Relaxed crystal structures

Sc4Si (I4/m), relaxed in r2SCAN:
{"group": "I4/m", "cell": {"a": 8.076, "c": 3.384}, "sites": [["Sc", "8h", 0.2313, 0.4144, 0], ["Si", "2a", 0, 0, 0]]}

Sc4Si (Pbcm), relaxed in r2SCAN:
{"group": "Pbcm", "cell": {"a": 5.75, "b": 7.175, "c": 11.038}, "sites": [["Sc", "4c", 0.1155, 0.25, 0], ["Sc", "8e", 0.6147, 0.1096, 0.1096], ["Sc", "4d", 0.1241, 0.96, 0.25], ["Si", "4d", 0.6863, 0.8053, 0.25]]}

Sc4Si (P-421c), relaxed in r2SCAN:
{"group": "P-42_1c", "cell": {"a": 5.919, "c": 6.49}, "sites": [["Sc", "8e", 0.3615, 0.241, 0.1592], ["Si", "2a", 0, 0, 0]]}

Sc4Si (P-1), relaxed in r2SCAN:
{"group": "P-1", "cell": {"a": 8.016, "b": 33.322, "c": 5.815, "alpha": 91.31, "beta": 89.91, "gamma": 93.44}, "sites": [["Sc", "2i", 0.243, -0.0003, 0.2465], ["Sc", "2i", 0.8921, 0.0492, 0.2612], ["Sc", "2i", 0.1341, 0.0499, 0.755], ["Sc", "2i", 0.5232, 0.0705, 0.0088], ["Sc", "2i", 0.5125, 0.0662, 0.5088], ["Sc", "2i", 0.0276, 0.1324, 0.0173], ["Sc", "2i", 0.0402, 0.1395, 0.5187], ["Sc", "2i", 0.4182, 0.1536, 0.2673], ["Sc", "2i", 0.6599, 0.1569, 0.7655], ["Sc", "2i", 0.7976, 0.2051, 0.2653], ["Sc", "2i", 0.3101, 0.2073, 0.7764], ["Sc", "2i", 0.4523, 0.2501, 0.2915], ["Sc", "2i", 0.6826, 0.2606, 0.8007], ["Sc", "2i", 0.1102, 0.2753, 0.045], ["Sc", "2i", 0.0414, 0.2624, 0.5356], ["Sc", "2i", 0.7799, 0.3123, 0.2969], ["Sc", "2i", 0.344, 0.3112, 0.6603], ["Sc", "2i", 0.9534, 0.3455, 0.8108], ["Sc", "2i", 0.454, 0.3433, 0.136], ["Sc", "2i", 0.1158, 0.3683, 0.3264], ["Sc", "2i", 0.6194, 0.3756, 0.6398], ["Sc", "2i", 0.2765, 0.4047, 0.8243], ["Sc", "2i", 0.777, 0.4067, 0.1494], ["Sc", "2i", 0.4305, 0.4365, 0.3316], ["Sc", "2i", 0.9368, 0.4374, 0.6451], ["Sc", "2i", 0.5913, 0.469, 0.8353], ["Sc", "2i", 0.091, 0.4682, 0.1533], ["Sc", "2i", 0.7485, 0.4996, 0.3408], ["Si", "2i", 0.6063, -0.0001, 0.2357], ["Si", "2i", 0.2177, 0.0801, 0.2639], ["Si", "2i", 0.8221, 0.0811, 0.7426], ["Si", "2i", 0.7291, 0.124, 0.2827], ["Si", "2i", 0.3365, 0.1249, 0.7649], ["Si", "2i", 0.1582, 0.2023, 0.2516], ["Si", "2i", 0.9471, 0.203, 0.8144]]}

Sc4Si (Cmcm), relaxed in r2SCAN:
{"group": "Cmcm", "cell": {"a": 3.808, "b": 11.012, "c": 10.851}, "sites": [["Sc", "4a", 0, 0, 0], ["Sc", "8f", 0, 0.2921, 0.108], ["Sc", "4c", 0, 0.5836, 0.25], ["Si", "4c", 0, 0.9026, 0.25]]}

Sc4Si (Fm-3m), relaxed in r2SCAN:
{"group": "Fm-3m", "cell": {"a": 13.886}, "sites": [["Sc", "4a", 0, 0, 0], ["Sc", "4b", 0.5, 0.5, 0.5], ["Sc", "8c", 0.25, 0.25, 0.25], ["Sc", "32f", 0.372, 0.372, 0.372], ["Sc", "48h", 0, 0.1682, 0.1682], ["Si", "24e", 0.2848, 0, 0]]}

Sc4Si (P-1), relaxed in r2SCAN:
{"group": "P-1", "cell": {"a": 11.034, "b": 10.955, "c": 5.602, "alpha": 85, "beta": 87.89, "gamma": 93.44}, "sites": [["Sc", "2i", 0.1767, 0.6384, 0.6849], ["Sc", "2i", 0.3579, 0.8633, 0.7263], ["Sc", "2i", 0.3809, 0.6574, 0.1971], ["Sc", "2i", 0.1478, 0.8189, 0.1694], ["Sc", "2i", 0.0937, 0.277, 0.5565], ["Sc", "2i", 0.3544, 0.1767, 0.5614], ["Sc", "2i", 0.7152, 0.6154, 0.0141], ["Sc", "2i", 0.8192, 0.8922, -0.0991], ["Sc", "2i", 0.0826, 0.5311, 0.2287], ["Sc", "2i", 0.4126, 0.9476, 0.2151], ["Sc", "2i", 0.4705, 0.594, 0.7056], ["Sc", "2i", 0.0953, 0.9488, 0.6579], ["Si", "2i", 0.0351, 0.3018, 0.062], ["Si", "2i", 0.432, 0.195, 0.054], ["Si", "2i", 0.7032, 0.5568, 0.5218]]}

Sc4Si (C2/c), relaxed in r2SCAN:
{"group": "C2/c", "cell": {"a": 17.753, "b": 11.711, "c": 9.262, "beta": 112.83}, "sites": [["Sc", "4e", 0, 0.0413, 0.25], ["Sc", "4e", 0, 0.6616, 0.25], ["Sc", "8f", 0.0408, 0.3943, 0.4499], ["Sc", "8f", 0.0606, 0.1392, 0.5792], ["Sc", "8f", 0.1102, 0.2384, 0.257], ["Sc", "8f", 0.1298, 0.1249, 0.9594], ["Sc", "8f", 0.1782, 0.3956, 0.0529], ["Sc", "8f", 0.2075, 0.3327, 0.7408], ["Sc", "8f", 0.2391, 0.1059, 0.5589], ["Si", "8f", 0.1089, 0.4863, 0.2509], ["Si", "8f", 0.1724, 0.0154, 0.2576]]}
